Relaxed structures: Fd-3m MgCu2(100) on P41212 Ti5Si4(001)

2 cells of MgCu2(100) on 1 of Ti5Si4(001), with [010] along [100]; the film is strained by −3.8% and −3.8% in the plane and +3.7% along its normal. The learned potential PET-MAD placed the film on the substrate, for up to three pairs of terminations. DFT then relaxed up to 6 Å on each side of the interface, with the rest of the substrate held and the rest of the film rigid, and the same atoms of each slab alone.

The interface (28 Cu, 14 Mg, 16 Si and 20 Ti atoms), relaxed in r2SCAN+rVV10:
78
Lattice="6.6787 0 0 0 6.6787 0 0 0 38.4" pbc="T T F"
Si 1.491 5.889 7.324
Ti 6.576 0.994 7.633
Ti 3.288 4.314 7.708
Si 1.992 2.284 8.217
Si 4.603 6.37 8.304
Ti 6.668 4.422 8.841
Ti 4.501 2.222 9.112
Ti 2.328 0.037 9.669
Si 0.287 2.022 9.904
Si 4.299 4.702 10.047
Ti 2.348 3.311 10.628
Ti 5.675 0.031 10.688
Si 0.927 5.298 11.263
Si 3.656 1.354 11.422
Ti 5.639 3.318 11.788
Ti 1.143 1.149 12.189
Ti 3.322 5.646 12.572
Si 1.33 3.642 12.95
Si 5.304 0.951 13.12
Ti 3.317 2.349 13.726
Ti 0.016 5.682 13.673
Si 4.699 4.296 14.291
Si 2.018 0.284 14.429
Ti 0.019 2.313 14.83
Ti 2.194 4.479 15.242
Ti 4.355 6.646 15.649
Si 6.316 4.722 15.999
Si 2.402 1.947 16.093
Ti 4.352 3.324 16.704
Ti 1.054 6.587 16.749
Si 5.756 1.311 17.351
Si 3.059 5.321 17.645
Ti 0.969 3.367 17.653
Ti 3.339 1.125 18.412
Ti 5.558 5.55 18.427
Cu 0.83 1.114 19.026
Si 5.335 3.03 19.044
Cu 3.118 3.658 19.367
Cu 1.398 5.481 19.381
Cu 5.418 0.967 20.087
Mg 0.758 3.056 20.667
Mg 3.691 5.963 20.679
Cu 3.131 1.889 21.197
Cu 6.289 5.461 21.225
Cu 4.781 3.57 21.325
Cu 1.292 0.378 21.359
Mg 5.589 1.191 22.537
Mg 2.225 4.518 22.47
Cu 3.049 0.343 23.171
Cu 1.438 2.04 23.184
Cu 6.434 3.722 23.166
Cu 4.733 5.32 23.183
Mg 3.913 2.862 24.116
Mg 0.577 6.198 24.123
Cu 4.75 0.359 25.02
Cu 6.419 2.028 25.02
Cu 1.41 3.698 25.02
Cu 3.08 5.368 25.02
Mg 2.246 1.193 25.89
Mg 5.585 4.532 25.89
Cu 6.422 0.356 26.791
Cu 4.748 2.029 26.793
Cu 3.083 3.696 26.791
Cu 1.409 5.368 26.793
Mg 0.575 2.862 27.665
Mg 3.914 6.201 27.665
Cu 1.412 0.359 28.576
Cu 3.076 2.028 28.572
Cu 4.752 3.699 28.576
Cu 6.416 5.368 28.572
Mg 5.583 1.194 29.431
Mg 2.244 4.533 29.431
Cu 3.091 0.353 30.36
Cu 1.399 2.04 30.359
Cu 6.43 3.693 30.36
Cu 4.738 5.379 30.359
Mg 3.912 2.865 31.183
Mg 0.573 6.205 31.183

The strained slab of Fd-3m MgCu2(100) alone (28 Cu and 14 Mg atoms), relaxed in r2SCAN+rVV10:
42
Lattice="6.6787 0 0 0 6.6787 0 0 0 25.6" pbc="T T F"
Cu 6.396 0.377 7.078
Cu 4.758 2.015 7.078
Cu 3.056 3.717 7.078
Cu 1.419 5.354 7.078
Mg 0.568 2.866 7.704
Mg 3.907 6.205 7.704
Cu 1.407 0.365 8.77
Cu 3.068 2.027 8.77
Cu 4.746 3.705 8.77
Cu 6.407 5.366 8.77
Mg 5.577 1.196 9.642
Mg 2.238 4.535 9.642
Cu 3.076 0.358 10.538
Cu 1.4 2.034 10.538
Cu 6.415 3.697 10.538
Cu 4.739 5.373 10.538
Mg 3.908 2.866 11.421
Mg 0.568 6.205 11.421
Cu 4.743 0.362 12.342
Cu 6.412 2.031 12.342
Cu 1.403 3.701 12.342
Cu 3.073 5.371 12.342
Mg 2.239 1.196 13.211
Mg 5.578 4.535 13.211
Cu 6.415 0.359 14.112
Cu 4.741 2.032 14.114
Cu 3.076 3.699 14.112
Cu 1.402 5.371 14.114
Mg 0.568 2.865 14.986
Mg 3.907 6.204 14.986
Cu 1.405 0.362 15.897
Cu 3.069 2.031 15.894
Cu 4.745 3.702 15.897
Cu 6.409 5.371 15.894
Mg 5.576 1.197 16.752
Mg 2.237 4.536 16.752
Cu 3.084 0.356 17.681
Cu 1.392 2.043 17.68
Cu 6.423 3.696 17.681
Cu 4.731 5.382 17.68
Mg 3.905 2.868 18.505
Mg 0.565 6.208 18.505

The interface (28 Cu, 14 Mg, 16 Si and 20 Ti atoms), relaxed in r2SCAN+rVV10:
78
Lattice="6.6787 0 0 0 6.6787 0 0 0 38.4" pbc="T T F"
Si 5.155 2.876 7.191
Ti 3.333 1.014 7.279
Si 1.514 5.889 7.571
Ti 6.627 1.047 8.034
Ti 3.359 4.354 8.098
Si 1.943 2.44 8.748
Si 4.739 6.331 8.817
Ti 6.653 4.37 9.09
Ti 4.477 2.185 9.607
Ti 2.342 0.051 10.047
Si 0.281 2.024 10.371
Si 4.305 4.701 10.508
Ti 2.358 3.323 11.105
Ti 5.69 0.028 11.156
Si 0.943 5.302 11.682
Si 3.647 1.339 11.875
Ti 5.646 3.322 12.24
Ti 1.143 1.143 12.629
Ti 3.322 5.646 13.019
Si 1.326 3.65 13.402
Si 5.31 0.955 13.582
Ti 0.023 5.688 14.123
Ti 3.319 2.355 14.166
Si 4.709 4.294 14.745
Si 2.021 0.293 14.879
Ti 0.031 2.333 15.279
Ti 2.192 4.49 15.673
Ti 4.407 6.664 16.064
Si 2.394 1.976 16.511
Si 6.321 4.734 16.467
Ti 4.364 3.339 17.18
Ti 1.032 6.626 17.226
Si 5.763 1.367 17.782
Si 3.098 5.361 17.952
Ti 1.017 3.396 18.066
Ti 5.614 5.459 18.924
Mg 3.174 1.224 19.132
Cu 5.418 2.765 19.631
Cu 0.371 0.996 19.702
Cu 3.383 3.97 19.744
Cu 1.624 5.657 19.707
Mg 0.996 3.372 20.906
Cu 5.166 4.204 21.542
Cu 0.125 5.883 21.542
Cu 1.821 0.847 21.572
Cu 3.517 2.513 21.578
Mg 5.868 1.559 22.253
Mg 2.8 5.164 22.269
Cu 3.488 0.863 23.379
Cu 1.824 2.53 23.359
Cu 0.163 4.201 23.364
Cu 5.177 5.856 23.37
Mg 0.996 0.025 24.191
Mg 4.334 3.357 24.19
Cu 5.173 0.854 25.154
Cu 0.164 2.524 25.154
Cu 1.833 4.194 25.154
Cu 3.503 5.863 25.154
Mg 2.669 1.688 26.024
Mg 6.008 5.028 26.024
Cu 0.167 0.852 26.925
Cu 5.171 2.524 26.927
Cu 3.506 4.191 26.925
Cu 1.832 5.864 26.927
Mg 4.337 0.018 27.799
Mg 0.998 3.357 27.799
Cu 1.835 0.855 28.71
Cu 3.499 2.524 28.706
Cu 5.175 4.194 28.71
Cu 0.16 5.863 28.706
Mg 6.006 1.689 29.565
Mg 2.667 5.028 29.565
Cu 3.514 0.849 30.494
Cu 1.822 2.535 30.493
Cu 0.174 4.188 30.494
Cu 5.161 5.875 30.493
Mg 0.996 0.022 31.317
Mg 4.335 3.361 31.317

The interface (28 Cu, 14 Mg, 16 Si and 20 Ti atoms), relaxed in r2SCAN+rVV10:
78
Lattice="6.6787 0 0 0 6.6787 0 0 0 38.4" pbc="T T F"
Ti 2.132 4.404 7.227
Si 6.331 4.856 7.685
Ti 4.28 6.627 7.802
Si 2.535 1.927 8.003
Ti 4.421 3.428 8.556
Ti 1.062 0.031 8.657
Si 5.739 1.372 9.274
Si 3 5.273 9.409
Ti 1.044 3.377 9.668
Ti 5.541 5.537 10.129
Ti 3.379 1.022 10.556
Si 5.352 3.057 10.906
Si 1.37 5.729 11.083
Ti 6.655 0.992 11.633
Ti 3.367 4.324 11.725
Si 1.964 2.391 12.229
Si 4.679 6.374 12.406
Ti 6.662 4.372 12.784
Ti 4.483 2.196 13.174
Ti 2.311 0.005 13.573
Si 0.32 2.007 13.946
Si 4.292 4.717 14.12
Ti 5.696 0.027 14.713
Ti 2.349 3.314 14.665
Si 0.952 5.312 15.29
Si 3.637 1.322 15.421
Ti 5.657 3.311 15.791
Ti 1.15 1.147 16.246
Ti 3.323 5.635 16.584
Si 1.365 3.691 16.98
Si 5.33 0.977 17.054
Ti 3.238 2.272 17.748
Ti 6.655 5.646 17.72
Si 4.713 4.226 18.247
Si 2.007 0.214 18.595
Ti 0.06 2.376 18.706
Cu 4.396 0.034 19.054
Cu 2.328 4.487 19.115
Cu 4.513 2.639 19.982
Cu 0.188 0.263 20.071
Mg 5.652 4.833 20.717
Mg 2.278 1.718 20.772
Cu 3.07 5.789 21.302
Cu 1.443 4.134 21.446
Cu 4.837 0.712 21.46
Cu 6.469 2.381 21.517
Mg 3.958 3.254 22.54
Mg 0.628 6.583 22.585
Cu 3.126 0.738 23.264
Cu 1.458 2.435 23.324
Cu 6.465 4.081 23.309
Cu 4.762 5.739 23.266
Mg 5.615 1.569 24.228
Mg 2.288 4.913 24.212
Cu 1.449 0.737 25.128
Cu 3.119 2.407 25.128
Cu 4.788 4.077 25.128
Cu 6.458 5.746 25.128
Mg 0.614 3.241 25.998
Mg 3.954 6.58 25.998
Cu 6.456 0.738 26.901
Cu 4.791 2.405 26.899
Cu 3.117 4.077 26.901
Cu 1.452 5.744 26.899
Mg 2.283 1.571 27.773
Mg 5.622 4.91 27.773
Cu 4.785 0.737 28.68
Cu 6.46 2.408 28.684
Cu 1.445 4.077 28.68
Cu 3.121 5.747 28.684
Mg 3.952 3.242 29.539
Mg 0.613 6.581 29.539
Cu 3.107 0.749 30.467
Cu 1.46 2.402 30.468
Cu 6.446 4.088 30.467
Cu 4.799 5.741 30.468
Mg 5.62 1.574 31.291
Mg 2.281 4.914 31.291
